Relaxed point defects in HgCdTeS (R3m)

Each is one defect in a periodic cell, named by the atoms that it adds and removes. Nearby atoms may have rearranged, and its site needn't be the most stable one. Unless it was free, the lattice is the bulk crystal's, which may come from another functional.

One S vacancy (Cd12Hg12S11Te12, charge +2), relaxed in r2SCAN:
47
Lattice="-8.8071 2.5424 -7.2133 -2.2018 -8.8984 -7.2133 -11.0089 1.2712 7.2133" pbc="T T T"
Cd -10.953 -3.031 -10.927
Te -4.586 -7.51 -8.343
Te -11.026 -3.951 -8.322
Te -6.531 -3.763 -8.35
Te -15.488 -3.731 -8.342
Te -8.805 -0.204 -8.341
Hg -17.657 -5.148 -7.257
Hg -13.394 -5.06 -7.232
Hg -8.679 -5.009 -7.23
Hg -11.106 -1.41 -7.208
Hg -15.315 -1.21 -7.172
S -17.494 -5.05 -4.696
S -13.158 -5.129 -4.684
S -8.752 -5.051 -4.682
S -19.727 -1.177 -4.7
S -4.424 -5.032 -4.648
S -11.067 -1.407 -4.65
S -15.402 -1.264 -4.632
S -6.57 -1.307 -4.644
S -13.356 2.559 -4.65
Cd -15.33 -6.328 -3.984
Cd -10.92 -6.306 -4.026
Cd -13.281 -2.658 -3.995
Cd -17.585 -2.521 -3.958
Cd -4.398 -2.537 -3.996
Cd -15.547 1.268 -3.995
Cd -6.616 -6.344 -3.938
Cd -8.8 -2.555 -3.937
Cd -11.755 0.84 -3.758
Cd -5.902 0.935 -3.706
Te -10.988 -6.338 -1.166
Te -13.188 -2.439 -1.154
Te -15.315 1.249 -1.152
Te -10.944 1.306 -1.151
Te -8.778 -2.643 -1.128
Te -4.345 -2.5 -1.142
Te -6.728 1.327 -1.107
Hg -11.094 -3.807 -0.046
Hg -15.309 -3.725 0.009
Hg -8.869 -0.169 -0.02
Hg -4.567 -0.004 0.005
Hg -17.492 0.062 0.011
Hg -13.107 0.065 0.103
S -8.819 0.067 2.529
S -13.187 0.017 2.634
Cd -10.946 -1.208 3.23
Hg -11.135 1.207 6.315

One S vacancy (Cd12Hg12S11Te12, charge -2), loosely relaxed in r2SCAN:
47
Lattice="-8.8071 2.5424 -7.2133 -2.2018 -8.8984 -7.2133 -11.0089 1.2712 7.2133" pbc="T T T"
Hg -10.57 -6.111 -12.641
Cd -11.08 -3.676 -11.467
Te -11.001 -3.71 -8.502
Te -15.449 -3.857 -8.399
Te -6.638 -3.83 -8.401
Te -3.95 -7.855 -8.174
Te -8.779 0.521 -8.179
Hg -6.82 -1.251 -7.414
Hg -10.827 -1.135 -7.448
Hg -17.719 -5.078 -7.254
Hg -8.91 -5.139 -7.344
Hg -13.163 -4.919 -7.22
S -4.524 -5.036 -4.774
S -11.086 -1.359 -4.756
S -6.627 -1.402 -4.774
S -13.332 2.528 -4.753
S -13.176 -5.114 -4.658
S -8.839 -5.098 -4.734
S -15.412 -1.269 -4.714
S -17.446 -5.09 -4.647
S -19.74 -1.122 -4.64
Cd -6.508 1.135 -4.251
Cd -4.447 -2.566 -4.072
Cd -6.626 -6.346 -4.05
Cd -13.26 -2.611 -3.986
Cd -8.82 -2.555 -4.042
Cd -17.616 -2.543 -4.046
Cd -15.501 1.266 -3.991
Cd -10.957 -6.326 -3.883
Cd -15.358 -6.38 -3.796
Cd -11.678 0.89 -3.776
Te -6.519 1.233 -1.288
Te -8.881 -2.553 -1.179
Te -4.415 -2.545 -1.196
Te -13.239 -2.5 -1.124
Te -15.397 1.227 -1.129
Te -10.884 1.351 -1.126
Te -11.196 -6.466 -1.043
Hg -15.504 -3.998 -0.2
Hg -4.203 0.094 -0.226
Hg -6.641 -3.827 -0.107
Hg -11.07 -3.916 -0.028
Hg -8.654 -0.037 -0.017
Hg -13.122 0.058 0.025
S -13.206 0.007 2.586
S -8.821 0.048 2.551
Cd -11.005 -1.206 3.411

One S vacancy (Cd12Hg12S11Te12, charge -1, atomic moments summing to 0.5 μB), loosely relaxed in r2SCAN:
47
Lattice="-8.8071 2.5424 -7.2133 -2.2018 -8.8984 -7.2133 -11.0089 1.2712 7.2133" pbc="T T T"
Hg -10.523 -6.078 -12.73
Cd -11.028 -3.608 -11.357
Te -11.014 -3.742 -8.46
Te -15.454 -3.853 -8.404
Te -6.637 -3.83 -8.392
Te -3.953 -7.861 -8.166
Te -8.789 0.517 -8.172
Hg -10.849 -1.132 -7.467
Hg -17.717 -5.094 -7.286
Hg -8.892 -5.131 -7.317
Hg -13.212 -4.956 -7.217
S -4.479 -5.06 -4.78
S -11.083 -1.359 -4.777
S -6.626 -1.345 -4.781
S -17.461 -5.094 -4.662
S -13.179 -5.118 -4.658
S -8.818 -5.087 -4.72
S -15.423 -1.275 -4.703
S -19.751 -1.133 -4.661
Cd -4.454 -2.568 -4.066
Cd -6.43 1.153 -4.143
Cd -6.609 -6.356 -4.047
Cd -13.256 -2.609 -3.995
Cd -17.622 -2.544 -4.028
Cd -8.818 -2.537 -4.044
Cd -15.497 1.267 -3.994
Cd -10.954 -6.326 -3.894
Cd -15.353 -6.385 -3.798
Cd -11.68 0.888 -3.794
Te -8.87 -2.56 -1.19
Te -4.439 -2.557 -1.203
Te -6.551 1.235 -1.246
Te -13.248 -2.489 -1.138
Te -15.394 1.216 -1.137
Te -10.901 1.342 -1.144
Te -11.196 -6.466 -1.05
Hg -15.494 -3.997 -0.225
Hg -17.825 0.024 -0.226
Hg -4.209 0.076 -0.244
Hg -11.078 -3.899 -0.068
Hg -6.65 -3.837 -0.082
Hg -8.708 -0.062 -0.013
Hg -13.127 0.056 0.037
S -4.522 -0.013 2.44
S -13.213 0.002 2.596
S -8.823 0.047 2.55
Cd -11.006 -1.201 3.411

One Te vacancy (Cd12Hg12S12Te11, charge +2), loosely relaxed in r2SCAN:
47
Lattice="-8.8071 2.5424 -7.2133 -2.2018 -8.8984 -7.2133 -11.0089 1.2712 7.2133" pbc="T T T"
S -10.989 -6.347 -11.743
Cd -11.039 -3.785 -11.151
Te -4.286 -7.53 -8.358
Te -6.642 -3.838 -8.355
Te -15.583 -3.645 -8.376
Te -8.655 0.068 -8.358
Te -11.058 -3.762 -8.318
Hg -13.382 -5.005 -7.379
Hg -8.886 -5.135 -7.313
Hg -10.9 -1.204 -7.257
Hg -4.495 -5.032 -7.101
Hg -6.609 -1.381 -7.105
Hg -17.243 -5.332 -7.004
Hg -15.23 -1.165 -7.037
Hg -9.168 2.341 -6.959
S -13.226 -5.085 -4.732
S -8.845 -5.109 -4.7
S -10.986 -1.248 -4.672
S -13.179 2.547 -4.668
Cd -11.045 -6.378 -4.631
S -17.598 -5.082 -4.557
S -4.437 -5.093 -4.583
S -19.807 -1.254 -4.556
S -6.628 -1.302 -4.586
S -15.36 -1.242 -4.537
Cd -15.367 -6.423 -3.99
Cd -6.657 -6.394 -4.028
Cd -13.127 -2.563 -4.03
Cd -8.866 -2.571 -4.026
Cd -4.414 -2.551 -3.976
Cd -17.566 -2.512 -3.987
Cd -15.39 1.352 -4.032
Cd -6.592 1.224 -3.942
Cd -11.038 1.251 -3.898
Te -8.761 -2.791 -1.161
Te -13.255 -2.617 -1.16
Te -15.508 1.271 -1.164
Te -4.331 -2.502 -1.128
Te -6.595 1.197 -1.107
Te -11.002 1.274 -1.083
Hg -8.833 -0.205 -0.173
Hg -13.256 -0.019 -0.101
Hg -4.305 0.056 -0.037
Hg -11.047 -3.366 0.212
S -13.241 -0.016 2.51
S -8.815 -0.015 2.475
Cd -11.044 -1.191 3.224

One Te vacancy (Cd12Hg12S12Te11, charge -2), loosely relaxed in r2SCAN:
47
Lattice="-8.8071 2.5424 -7.2133 -2.2018 -8.8984 -7.2133 -11.0089 1.2712 7.2133" pbc="T T T"
S -10.914 -6.302 -11.792
Cd -10.957 -3.759 -11.155
Te -4.064 -7.729 -8.25
Te -15.765 -3.883 -8.3
Te -6.629 -3.821 -8.292
Te -11.113 -3.667 -8.272
Te -8.717 0.337 -8.245
Hg -8.943 -5.159 -7.388
Hg -18.463 -4.805 -7.382
Hg -13.435 -5.028 -7.309
Hg -21.242 -4.645 -7.201
Hg -10.867 -1.089 -7.182
S -13.22 -5.071 -4.661
S -8.83 -5.095 -4.702
S -4.411 -5.095 -4.67
S -15.427 -1.276 -4.665
S -6.613 -1.272 -4.664
S -17.575 -5.08 -4.616
S -19.796 -1.239 -4.614
S -10.986 -1.226 -4.608
S -13.157 2.539 -4.607
Cd -11.033 -6.367 -4.511
Cd -17.654 -2.564 -3.956
Cd -4.424 -2.559 -4.002
Cd -15.449 -6.361 -3.899
Cd -6.596 -6.35 -3.93
Cd -13.239 -2.489 -3.898
Cd -8.796 -2.531 -3.922
Cd -15.374 1.224 -3.885
Cd -10.906 1.327 -3.946
Cd -6.53 1.289 -3.939
Te -9.062 -2.804 -1.084
Te -13.042 -2.605 -1.084
Te -4.418 -2.553 -1.114
Te -6.513 1.112 -1.055
Te -10.983 1.273 -1.088
Te -15.367 1.462 -1.072
Hg -11.221 -4.68 -0.159
Hg -15.369 -3.83 -0.129
Hg -6.663 -3.832 -0.074
Hg -8.841 -0.217 -0.076
Hg -17.579 0.052 -0.121
Hg -13.319 -0.068 -0.012
Hg -4.165 0.019 0.034
S -13.216 -0.007 2.609
S -8.795 -0.013 2.566
Cd -11.032 -1.303 3.321

One Te vacancy (Cd12Hg12S12Te11, charge -1, atomic moments summing to 0.6 μB), relaxed in r2SCAN:
47
Lattice="-8.8071 2.5424 -7.2133 -2.2018 -8.8984 -7.2133 -11.0089 1.2712 7.2133" pbc="T T T"
S -10.924 -6.307 -11.826
Cd -10.993 -3.782 -11.133
Te -4.048 -7.732 -8.286
Te -15.757 -3.813 -8.299
Te -6.644 -3.832 -8.272
Te -11.136 -3.663 -8.259
Te -8.716 0.364 -8.281
Hg -8.976 -5.181 -7.398
Hg -13.465 -5.029 -7.306
Hg -18.369 -4.729 -7.297
Hg -15.369 -1.247 -7.202
Hg -10.854 -1.072 -7.18
S -13.236 -5.077 -4.666
S -8.849 -5.109 -4.706
S -4.426 -5.109 -4.676
S -6.635 -1.282 -4.673
S -17.614 -5.081 -4.612
S -19.811 -1.269 -4.609
S -15.409 -1.269 -4.605
S -10.984 -1.232 -4.609
S -13.164 2.542 -4.609
Cd -11.05 -6.378 -4.538
Cd -4.45 -2.573 -4.037
Cd -10.911 1.327 -3.971
Cd -15.463 -6.378 -3.933
Cd -6.615 -6.352 -3.95
Cd -17.645 -2.559 -3.92
Cd -8.807 -2.553 -3.946
Cd -13.208 -2.512 -3.881
Cd -15.385 1.254 -3.876
Cd -6.57 1.266 -3.919
Te -8.979 -2.844 -1.078
Te -13.025 -2.649 -1.057
Te -4.383 -2.531 -1.139
Te -10.984 1.282 -1.106
Te -15.404 1.486 -1.052
Te -6.535 1.087 -1.044
Hg -11.082 -4.64 -0.074
Hg -15.384 -3.848 -0.135
Hg -8.879 -0.247 -0.086
Hg -13.292 -0.052 -0.053
Hg -17.621 0.045 -0.132
Hg -12.402 -7.154 -0.012
Hg -4.152 0.032 0.035
S -13.242 -0.018 2.57
S -8.811 -0.025 2.551
Cd -11.053 -1.298 3.287

One Hg vacancy (Cd12Hg11S12Te12, charge -2), loosely relaxed in r2SCAN:
47
Lattice="-8.8071 2.5424 -7.2133 -2.2018 -8.8984 -7.2133 -11.0089 1.2712 7.2133" pbc="T T T"
S -10.994 -6.345 -11.947
Cd -11.014 -3.906 -11.222
Te -15.436 -3.864 -8.344
Te -6.594 -3.805 -8.313
Te -11.014 -3.717 -8.333
Te -8.827 0.492 -8.252
Te -3.979 -7.89 -8.244
Hg -4.45 -5.325 -7.374
Hg -6.844 -1.193 -7.367
Hg -8.863 -5.114 -7.265
Hg -17.768 -5.029 -7.283
Hg -10.849 -1.106 -7.331
Hg -13.19 -5.065 -7.166
S -4.394 -5.105 -4.712
S -15.413 -1.273 -4.656
S -6.621 -1.252 -4.71
S -10.997 -1.235 -4.688
S -13.176 2.538 -4.685
S -17.61 -5.09 -4.643
S -13.198 -5.076 -4.603
S -8.793 -5.076 -4.649
S -19.818 -1.264 -4.643
Cd -6.575 -6.366 -4.006
Cd -17.637 -2.556 -3.966
Cd -4.442 -2.564 -4.027
Cd -13.179 -2.522 -3.977
Cd -8.805 -2.511 -4.006
Cd -15.381 1.285 -3.975
Cd -10.907 1.333 -4.007
Cd -6.69 1.315 -4.008
Cd -15.457 -6.349 -3.812
Cd -10.959 -6.328 -3.81
Te -4.44 -2.556 -1.155
Te -13.227 -2.536 -1.121
Te -8.868 -2.542 -1.132
Te -6.527 1.221 -1.118
Te -15.422 1.256 -1.118
Te -10.978 1.289 -1.112
Te -11.289 -6.519 -1.021
Hg -11.045 -3.977 -0.067
Hg -4.181 0.066 -0.112
Hg -6.655 -3.842 -0.038
Hg -13.216 0.001 0.024
Hg -8.781 0.003 0.044
S -13.223 -0.006 2.59
S -8.793 0.005 2.608
Cd -11.026 -1.31 3.395

One Cd vacancy (Cd11Hg12S12Te12, charge -2), relaxed in r2SCAN:
47
Lattice="-8.8071 2.5424 -7.2133 -2.2018 -8.8984 -7.2133 -11.0089 1.2712 7.2133" pbc="T T T"
S -11.03 -6.372 -11.865
Cd -11.005 -3.843 -11.156
Te -15.398 -3.887 -8.373
Te -6.615 -3.814 -8.37
Te -4.396 -7.677 -8.318
Te -11.028 -3.871 -8.302
Te -8.851 0.03 -8.32
Hg -17.793 -4.964 -7.26
Hg -11.033 -1.317 -7.202
Hg -8.812 -5.089 -7.088
Hg -13.261 -5.103 -7.03
S -17.669 -5.071 -4.672
S -4.318 -5.062 -4.685
S -19.83 -1.335 -4.678
S -15.416 -1.278 -4.711
S -6.541 -1.21 -4.684
S -13.315 -5.047 -4.552
S -8.64 -4.99 -4.612
S -11.006 -1.282 -4.627
S -13.217 2.549 -4.626
Cd -15.445 -6.296 -3.983
Cd -6.55 -6.286 -4.022
Cd -13.266 -2.577 -3.991
Cd -17.598 -2.536 -4.002
Cd -8.718 -2.53 -4.023
Cd -4.367 -2.524 -3.993
Cd -15.465 1.232 -3.991
Cd -11.049 1.247 -3.977
Cd -6.625 1.289 -3.941
Te -11.018 -6.369 -1.493
Te -8.863 -2.504 -1.161
Te -13.148 -2.51 -1.118
Te -4.419 -2.548 -1.129
Te -15.357 1.317 -1.119
Te -10.952 1.302 -1.118
Te -6.66 1.28 -1.087
Hg -11.008 -4.033 -0.058
Hg -6.69 -3.867 -0.106
Hg -15.386 -3.818 -0.086
Hg -17.605 0.036 -0.085
Hg -13.028 -7.525 -0.015
Hg -13.173 0.027 0.023
Hg -4.449 0.006 0.012
Hg -8.848 -0.045 0.176
S -13.182 0.012 2.598
S -8.823 -0.12 2.655
Cd -10.967 -1.341 3.227

One interstitial S atom (Cd12Hg12S13Te12, charge -2), relaxed in r2SCAN:
49
Lattice="-8.8071 2.5424 -7.2133 -2.2018 -8.8984 -7.2133 -11.0089 1.2712 7.2133" pbc="T T T"
S -11.057 -6.404 -11.868
Cd -10.676 -3.936 -11.216
Te -4.422 -7.601 -8.407
Te -15.397 -3.803 -8.39
Te -8.775 -0.057 -8.406
Te -8.804 -7.492 -8.348
Te -10.866 -3.897 -8.339
Te -6.56 -3.818 -8.318
Hg -17.634 -5.068 -7.307
Hg -13.171 -5.079 -7.337
Hg -10.998 -1.343 -7.275
Hg -8.916 2.458 -7.21
Hg -4.366 -5.107 -7.075
Hg -6.609 -1.291 -7.062
Hg -8.755 -5.079 -6.865
S -6.687 -3.868 -4.792
S -13.427 -5.107 -4.74
S -17.533 -4.897 -4.725
S -19.614 -1.322 -4.716
S -10.934 -1.331 -4.684
S -15.261 -1.195 -4.702
S -13.197 2.61 -4.682
S -3.908 -5.267 -4.627
S -6.487 -0.764 -4.629
S -9.384 -5.457 -4.469
Cd -4.576 -2.652 -4.052
Cd -11.488 -6.646 -4.026
Cd -15.555 -6.433 -4.044
Cd -6.696 -6.237 -4.036
Cd -8.764 -2.74 -4.03
Cd -13.136 -2.583 -4.039
Cd -11.048 1.22 -4.011
Cd -15.39 1.345 -4.041
Cd -6.513 1.607 -4.013
Cd -17.401 -2.427 -3.911
Te -13.189 -2.584 -1.197
Te -8.761 -2.558 -1.177
Te -4.325 -2.504 -1.176
Te -11.055 1.234 -1.166
Te -15.45 1.279 -1.2
Te -11.112 -6.425 -1.14
Hg -10.971 -3.852 -0.086
Hg -6.523 -3.796 -0.076
Hg -8.781 0.009 -0.125
Hg -4.454 0.038 -0.053
Hg -13.302 -0.05 -0.048
S -8.921 -0.2 2.471
S -13.287 -0.061 2.52
Cd -11.129 -1.378 3.171

One interstitial Te atom (Cd12Hg12S12Te13, charge -2), loosely relaxed in r2SCAN:
49
Lattice="-8.8071 2.5424 -7.2133 -2.2018 -8.8984 -7.2133 -11.0089 1.2712 7.2133" pbc="T T T"
S -10.982 -6.308 -12.013
Cd -11.114 -3.81 -11.229
Te -10.965 -3.94 -8.392
Te -8.815 -0.016 -8.409
Te -6.486 -3.957 -8.273
Te -15.537 -3.861 -8.3
Te -4.431 -7.193 -8.102
Hg -11.057 -1.351 -7.511
Hg -13.291 -5.139 -7.272
Hg -6.718 -1.404 -7.245
Hg -17.626 -5.187 -7.059
Hg -8.748 -5.124 -7.148
S -10.895 -1.07 -4.889
S -13.211 -4.61 -4.838
S -19.814 -1.399 -4.695
S -6.871 -1.332 -4.656
S -13.22 2.441 -4.689
S -9.114 -5.219 -4.64
S -15.519 -1.318 -4.642
S -17.679 -5.166 -4.529
Cd -13.089 -2.171 -4.365
S -4.78 -5.449 -4.222
Cd -9.037 -2.681 -4.078
Cd -11.606 -6.617 -4.02
Cd -15.335 1.168 -4.038
Cd -6.746 1.212 -3.99
Cd -10.918 1.39 -4.05
Cd -7.032 -6.565 -3.931
Cd -17.698 -2.625 -3.939
Cd -15.287 -5.932 -3.773
Cd -5.015 -2.864 -3.72
Te -13.135 -2.781 -1.632
Te -10.971 -6.464 -1.204
Te -8.898 -2.612 -1.228
Te -6.673 1.238 -1.161
Te -15.547 1.264 -1.188
Te -10.997 1.258 -1.226
Te -4.514 -2.471 -0.988
Hg -13.276 -0.192 -0.649
Hg -11.126 -3.904 -0.052
Hg -4.329 0.162 -0.084
Hg -6.75 -3.848 0.016
Hg -8.869 -0.109 -0.034
Hg -15.146 -3.267 0.531
Te -13.738 -1.277 1.972
S -8.614 -0.217 2.458
S -11.639 1.114 2.706
Cd -10.949 -1.315 3.159
Hg -11.152 1.311 6.945

One interstitial Hg atom (Cd12Hg13S12Te12, charge +2), relaxed in r2SCAN:
49
Lattice="-8.8071 2.5424 -7.2133 -2.2018 -8.8984 -7.2133 -11.0089 1.2712 7.2133" pbc="T T T"
S -11.036 -6.405 -11.943
Cd -10.985 -3.882 -11.287
Te -4.422 -7.428 -8.366
Te -11.006 -3.906 -8.436
Te -6.673 -3.857 -8.36
Te -15.359 -3.824 -8.382
Te -8.663 -0.19 -8.364
Hg -13.208 -5.137 -7.227
Hg -8.877 -5.135 -7.153
Hg -17.593 -5.032 -7.236
Hg -11.066 -1.474 -7.204
Hg -15.739 -1.478 -7.019
S -17.629 -5.09 -4.685
S -13.197 -5.109 -4.682
S -19.8 -1.331 -4.682
S -11.008 -1.301 -4.667
S -13.199 2.513 -4.668
S -8.811 -5.117 -4.633
S -4.398 -5.13 -4.607
S -15.401 -1.299 -4.557
S -6.613 -1.29 -4.613
Cd -11.021 -6.398 -4.05
Cd -15.422 -6.307 -4.078
Cd -6.625 1.276 -4.071
Cd -6.628 -6.398 -4.022
Cd -17.62 -2.582 -3.999
Cd -13.186 -2.596 -4.007
Cd -8.825 -2.582 -4.029
Cd -4.448 -2.6 -3.992
Cd -11.014 1.233 -4.015
Cd -15.405 1.266 -4.009
Hg -2.199 -1.279 -1.824
Te -10.979 -6.366 -1.21
Te -8.787 -2.538 -1.172
Te -10.959 1.249 -1.17
Te -15.401 1.318 -1.15
Te -6.638 1.296 -1.219
Te -13.16 -2.607 -1.148
Te -4.564 -2.641 -1.092
Hg -13.194 -0.026 -0.186
Hg -10.953 -3.863 -0.018
Hg -8.784 -0.021 -0.005
Hg -4.534 0.067 0.008
Hg -15.427 -3.499 0.126
Hg -17.324 -0.161 0.111
S -13.206 -0.032 2.538
S -8.786 -0.03 2.539
Cd -10.94 -1.351 3.14
Hg -10.916 1.259 7.148

One interstitial Cd atom (Cd13Hg12S12Te12, charge +2), relaxed in r2SCAN:
49
Lattice="-8.8071 2.5424 -7.2133 -2.2018 -8.8984 -7.2133 -11.0089 1.2712 7.2133" pbc="T T T"
S -11.014 -6.359 -11.77
Cd -11.041 -3.825 -11.169
Te -4.394 -7.638 -8.338
Te -15.363 -3.901 -8.283
Te -10.988 -3.771 -8.312
Te -8.813 0.021 -8.337
Te -6.724 -3.883 -8.241
Hg -4.405 -5.177 -7.129
Hg -13.125 -5.113 -7.145
Hg -10.978 -1.266 -7.139
Hg -6.683 -1.222 -7.135
Hg -8.908 2.49 -7.079
Hg -9.105 -5.247 -6.979
Hg -17.654 -4.782 -7.043
S -17.614 -5.119 -4.55
S -13.184 -5.114 -4.596
S -4.402 -5.07 -4.584
S -15.42 -1.283 -4.605
S -10.983 -1.262 -4.595
S -6.591 -1.277 -4.589
S -13.189 2.558 -4.597
S -8.783 -5.073 -4.504
S -19.841 -1.259 -4.549
Cd -15.385 -6.386 -3.971
Cd -13.119 -2.601 -4.024
Cd -6.633 1.248 -3.953
Cd -15.412 1.368 -4.031
Cd -10.991 -6.354 -3.925
Cd -6.578 -6.365 -3.928
Cd -17.714 -2.606 -3.939
Cd -8.799 -2.516 -3.934
Cd -4.397 -2.537 -3.924
Cd -11.017 1.268 -3.948
Cd -15.41 -1.27 -1.986
Te -11.094 -6.398 -1.079
Te -13.075 -2.636 -1.077
Te -8.845 -2.457 -1.078
Te -4.333 -2.502 -1.076
Te -10.994 1.282 -1.114
Te -6.563 1.279 -1.097
Te -15.421 1.436 -1.081
Hg -6.604 -3.822 -0.31
Hg -13.164 0.025 0.036
Hg -4.392 0.026 0.071
Hg -8.789 0.088 0.067
Hg -10.757 -3.986 0.17
S -13.222 -0.008 2.585
S -8.816 0.028 2.616
Cd -11.023 -1.239 3.243

S in place of one Hg atom (Cd12Hg11S13Te12, charge +2), relaxed in r2SCAN:
48
Lattice="-8.8071 2.5424 -7.2133 -2.2018 -8.8984 -7.2133 -11.0089 1.2712 7.2133" pbc="T T T"
S -10.978 -6.335 -11.722
Cd -11.032 -3.862 -11.174
Te -4.265 -7.694 -8.385
Te -8.81 0.151 -8.39
Te -6.714 -3.874 -8.318
Te -15.545 -3.778 -8.344
Te -10.986 -3.639 -8.313
Hg -13.251 -4.969 -7.311
Hg -9 -5.196 -7.209
Hg -4.436 -5.014 -7.192
Hg -6.573 -1.327 -7.195
Hg -15.382 -1.245 -7.16
Hg -17.609 -5.196 -7.109
Hg -11.097 -1.16 -7.046
S -13.215 -5.049 -4.698
S -17.611 -5.081 -4.581
S -8.845 -5.103 -4.644
S -4.415 -5.099 -4.637
S -19.816 -1.271 -4.588
S -15.39 -1.255 -4.612
S -6.626 -1.266 -4.639
S -10.986 -1.225 -4.548
S -13.16 2.545 -4.547
Cd -11.057 -6.38 -4.186
Cd -15.38 -6.358 -4.135
Cd -4.429 -2.552 -4.051
Cd -6.632 -6.34 -3.995
Cd -8.807 -2.565 -3.995
Cd -17.585 -2.521 -3.976
Cd -13.195 -2.535 -3.995
Cd -15.4 1.285 -3.998
Cd -6.658 1.285 -3.959
Cd -10.909 1.331 -3.887
Te -11.094 -6.414 -1.209
Te -4.402 -2.526 -1.17
Te -8.855 -2.678 -1.131
Te -13.234 -2.533 -1.139
Te -15.419 1.247 -1.14
Te -6.451 1.202 -1.098
Te -10.927 1.322 -1.044
Hg -8.736 -0.097 -0.094
Hg -13.156 0.034 -0.027
Hg -11.113 -3.777 0.095
Hg -4.34 -0.102 0.167
S -8.783 -0.019 2.516
S -13.22 -0.003 2.555
Cd -10.998 -1.244 3.069
S -10.943 1.303 6.765

Te in place of one Hg atom (Cd12Hg11S12Te13, charge +2), loosely relaxed in r2SCAN:
48
Lattice="-8.8071 2.5424 -7.2133 -2.2018 -8.8984 -7.2133 -11.0089 1.2712 7.2133" pbc="T T T"
S -10.997 -6.345 -11.591
Cd -11.027 -3.801 -11.142
Te -4.422 -7.644 -8.428
Te -15.472 -3.776 -8.355
Te -8.847 -0.017 -8.437
Te -6.655 -3.84 -8.345
Te -10.973 -3.691 -8.303
Hg -13.226 -5.007 -7.302
Hg -8.892 -5.132 -7.218
Hg -4.424 -5.029 -7.187
Hg -15.399 -1.254 -7.172
Hg -6.58 -1.311 -7.191
Hg -17.557 -5.164 -7.145
Hg -11.157 -1.226 -7.047
S -13.213 -5.058 -4.697
S -8.817 -5.088 -4.659
S -17.617 -5.078 -4.615
S -4.41 -5.096 -4.638
S -19.816 -1.279 -4.623
S -15.396 -1.259 -4.624
S -6.621 -1.263 -4.641
S -10.996 -1.243 -4.552
S -13.182 2.543 -4.552
Cd -15.383 -6.358 -4.164
Cd -11.036 -6.37 -4.23
Cd -6.626 -6.342 -3.994
Cd -8.804 -2.562 -3.994
Cd -4.425 -2.551 -4.042
Cd -17.59 -2.524 -3.992
Cd -13.212 -2.544 -3.993
Cd -15.416 1.274 -3.994
Cd -10.986 1.285 -3.859
Cd -6.602 1.258 -3.929
Te -10.914 -6.313 -1.298
Te -4.406 -2.528 -1.17
Te -13.226 -2.553 -1.142
Te -8.821 -2.616 -1.141
Te -6.497 1.243 -1.091
Te -15.437 1.269 -1.142
Te -10.981 1.291 -1.037
Te -13.123 -7.586 -0.184
Hg -8.762 -0.059 -0.085
Hg -13.216 0.002 -0.027
Hg -11.062 -3.748 0.058
Hg -4.435 -0.117 0.164
S -8.79 -0.014 2.518
S -13.224 -0.005 2.553
Cd -11 -1.248 3.041

Te in place of one Hg atom (Cd12Hg11S12Te13, charge +1, atomic moments summing to 0.6 μB), relaxed in r2SCAN:
48
Lattice="-8.8071 2.5424 -7.2133 -2.2018 -8.8984 -7.2133 -11.0089 1.2712 7.2133" pbc="T T T"
S -11.021 -6.357 -11.671
Cd -11.03 -3.879 -11.166
Te -4.591 -7.62 -8.431
Te -6.595 -3.806 -8.353
Te -8.902 -0.165 -8.439
Te -15.399 -3.804 -8.344
Te -10.971 -3.683 -8.312
Hg -8.844 -5.11 -7.295
Hg -13.162 -5.036 -7.266
Hg -4.411 -5.065 -7.161
Hg -15.436 -1.277 -7.19
Hg -6.601 -1.285 -7.161
Hg -17.512 -5.167 -7.134
Hg -11.188 -1.247 -6.989
S -13.218 -5.078 -4.665
S -8.782 -5.066 -4.723
S -17.647 -5.075 -4.621
S -4.403 -5.093 -4.616
S -19.828 -1.304 -4.63
S -15.403 -1.262 -4.631
S -6.615 -1.259 -4.617
S -11.008 -1.251 -4.505
S -13.2 2.541 -4.505
Cd -10.998 -6.345 -4.171
Cd -15.421 -6.346 -4.096
Cd -6.63 -6.325 -3.987
Cd -13.228 -2.562 -3.98
Cd -8.794 -2.571 -3.987
Cd -17.603 -2.532 -3.996
Cd -4.417 -2.546 -4.016
Cd -15.444 1.27 -3.979
Cd -6.677 1.294 -3.954
Cd -10.947 1.314 -3.867
Te -10.678 -6.187 -1.325
Te -13.233 -2.556 -1.128
Te -8.809 -2.543 -1.13
Te -4.418 -2.538 -1.141
Te -6.492 1.235 -1.1
Te -15.442 1.262 -1.125
Te -11.013 1.278 -1.033
Te -13.098 -7.564 -0.671
Hg -8.76 0.008 -0.053
Hg -13.232 -0.009 0.009
Hg -11.047 -3.725 0.064
Hg -4.476 -0.143 0.223
S -8.81 -0.005 2.547
S -13.224 -0.004 2.579
Cd -11.009 -1.284 3.105

Te in place of one Cd atom (Cd11Hg12S12Te13, charge +2), relaxed in r2SCAN:
48
Lattice="-8.8071 2.5424 -7.2133 -2.2018 -8.8984 -7.2133 -11.0089 1.2712 7.2133" pbc="T T T"
S -10.981 -6.345 -11.912
Cd -10.99 -3.846 -11.173
Te -4.404 -7.541 -8.367
Te -6.631 -3.834 -8.369
Te -8.737 -0.05 -8.376
Te -10.999 -3.806 -8.315
Te -15.426 -3.708 -8.323
Hg -13.251 -5.076 -7.294
Hg -17.443 -5.214 -7.237
Hg -8.83 -5.098 -7.176
Hg -10.98 -1.262 -7.211
Hg -4.498 -5.05 -7.117
Hg -6.634 -1.377 -7.115
Hg -15.282 -1.194 -7.121
S -17.666 -5.054 -4.7
S -19.815 -1.336 -4.714
S -13.342 -5.068 -4.637
S -4.349 -5.079 -4.599
S -8.625 -4.985 -4.625
S -15.383 -1.251 -4.597
S -10.962 -1.246 -4.642
S -6.57 -1.233 -4.599
S -13.159 2.564 -4.638
Te -11.116 -6.418 -4.085
Cd -15.573 -6.427 -3.973
Cd -6.513 -6.37 -3.96
Cd -17.599 -2.53 -4.001
Cd -8.768 -2.464 -3.96
Cd -4.409 -2.55 -3.969
Cd -13.155 -2.441 -3.967
Cd -15.295 1.273 -3.96
Cd -10.968 1.288 -3.968
Cd -6.621 1.296 -3.953
Te -11.025 -6.387 -1.388
Te -13.286 -2.582 -1.148
Te -8.726 -2.611 -1.11
Te -4.34 -2.501 -1.123
Te -15.485 1.218 -1.144
Te -11.024 1.265 -1.116
Te -6.598 1.272 -1.097
Hg -8.825 -0.045 -0.079
Hg -11.036 -3.649 -0.05
Hg -0.216 -0.131 -0.017
Hg -13.251 -0.026 -0.046
Hg -4.378 0.027 0.007
S -13.239 -0.018 2.533
S -8.857 -0.124 2.577
Cd -11.15 -1.38 3.228
